Relaxed point defects in Li2V7Si4S16 (P1)

Each is one defect in a periodic cell, named by the atoms that it adds and removes. Nearby atoms may have rearranged, and its site needn't be the most stable one. Unless it was free, the lattice is the bulk crystal's, which may come from another functional.

One V vacancy (Li8S64Si16V27, net moment 14.6 μB), relaxed in r2SCAN+rVV10:
115
Lattice="11.6989 -7.1963 0.0442 -11.7066 -7.2083 -0.0326 -11.7517 -14.4006 -12.5094" pbc="T T T"
S -3.841 -20.995 -12.476
S -15.501 -20.927 -12.504
S -9.657 -20.94 -12.479
S -15.574 -17.564 -12.512
Li -18.963 -21.186 -12.376
Li -13.146 -21.188 -12.314
Li -7.285 -21.187 -12.298
Li -14 -15.656 -11.581
Li -14.13 -23.466 -11.436
Li -8.325 -23.422 -11.416
Li -8.33 -16.113 -11.42
Li -11.105 -26.557 -11.191
V -16.925 -19.264 -11.201
V -11.092 -19.27 -11.166
V -5.218 -19.302 -11.177
S -12.487 -17.426 -10.251
S -18.316 -17.428 -10.233
S -6.603 -17.409 -10.235
S -0.734 -17.404 -10.168
S -12.505 -14.019 -10.24
S -12.43 -21.129 -10.144
S -6.584 -21.145 -10.126
S -6.589 -13.936 -10.146
S -15.321 -15.706 -9.367
Si -11.586 -22.921 -9.295
S -9.47 -22.883 -9.316
Si -5.721 -22.918 -9.269
Si -11.617 -15.699 -9.338
S -9.49 -15.678 -9.325
Si -5.715 -15.71 -9.299
S -3.609 -15.676 -9.334
S -15.493 -19.287 -9.143
S -9.635 -19.278 -9.127
S -3.763 -19.285 -9.122
S -9.621 -12.098 -9.098
V -13.999 -17.488 -8.27
V -8.148 -17.471 -8.251
V -13.987 -13.912 -8.273
V -8.16 -21.072 -8.196
V -2.28 -17.462 -8.228
V -8.164 -13.889 -8.194
V -2.304 -13.87 -8.186
V -8.158 -10.284 -8.226
S -18.37 -15.7 -7.371
S -12.515 -15.709 -7.362
S -6.651 -15.695 -7.35
S -0.807 -15.677 -7.308
Si -10.556 -19.299 -7.181
Si -4.692 -19.304 -7.18
S -12.679 -12.098 -7.158
Si -10.537 -12.112 -7.186
Si -4.702 -12.104 -7.165
S -6.825 -19.272 -7.122
S -6.836 -12.083 -7.109
S -0.981 -12.066 -7.101
S -9.615 -17.63 -6.205
S -3.768 -17.631 -6.194
S -15.498 -13.802 -6.244
S -9.663 -13.804 -6.179
S -3.818 -13.799 -6.184
S 2.038 -13.783 -6.161
S -9.626 -10.435 -6.187
S -3.767 -10.431 -6.192
V -11.076 -15.744 -5.335
V -5.222 -15.742 -5.313
V 0.632 -15.727 -5.287
V -5.211 -8.532 -5.322
V -13.987 -12.135 -5.032
V -8.146 -12.142 -4.992
V -2.298 -12.146 -4.987
V 3.562 -12.131 -4.971
S -12.594 -10.195 -4.163
S -6.714 -14.037 -4.114
S -0.845 -14.019 -4.106
S -6.733 -10.199 -4.137
S -0.897 -10.199 -4.122
S 4.968 -10.198 -4.085
S -6.687 -6.817 -4.119
S -0.844 -6.818 -4.098
S -3.917 -15.68 -3.176
S -9.757 -8.476 -3.201
Si -7.626 -8.501 -3.169
S -3.913 -8.478 -3.178
Si -1.787 -8.503 -3.156
S 1.918 -8.494 -3.152
Si -1.78 -15.694 -3.128
Si 4.049 -8.508 -3.128
S -9.608 -12.087 -2.98
S -3.747 -12.131 -2.969
S 2.108 -12.1 -2.958
S -3.726 -4.874 -2.966
V -5.26 -13.885 -2.057
V -11.113 -10.27 -2.138
V -5.217 -10.323 -2.128
V 0.579 -10.339 -2.091
V 6.477 -10.279 -2.059
V -5.23 -6.654 -2.062
V 0.603 -13.869 -2.041
V 0.605 -6.669 -2.039
S -6.724 -8.569 -1.23
S -0.915 -8.558 -1.202
S 4.932 -8.55 -1.18
S -12.603 -8.486 -1.245
Si -2.87 -12.163 -0.994
Si 2.903 -12.056 -0.959
Si -2.933 -4.8 -0.977
Si 2.908 -4.827 -0.97
S -0.762 -12.117 -0.934
S -6.609 -4.833 -0.926
S -0.767 -4.835 -0.901
S 5.071 -4.84 -0.889
S -3.832 -10.496 -0.059
S 1.988 -10.41 -0.062
S -9.546 -6.618 -0.09
S 1.969 -3.199 -0.01
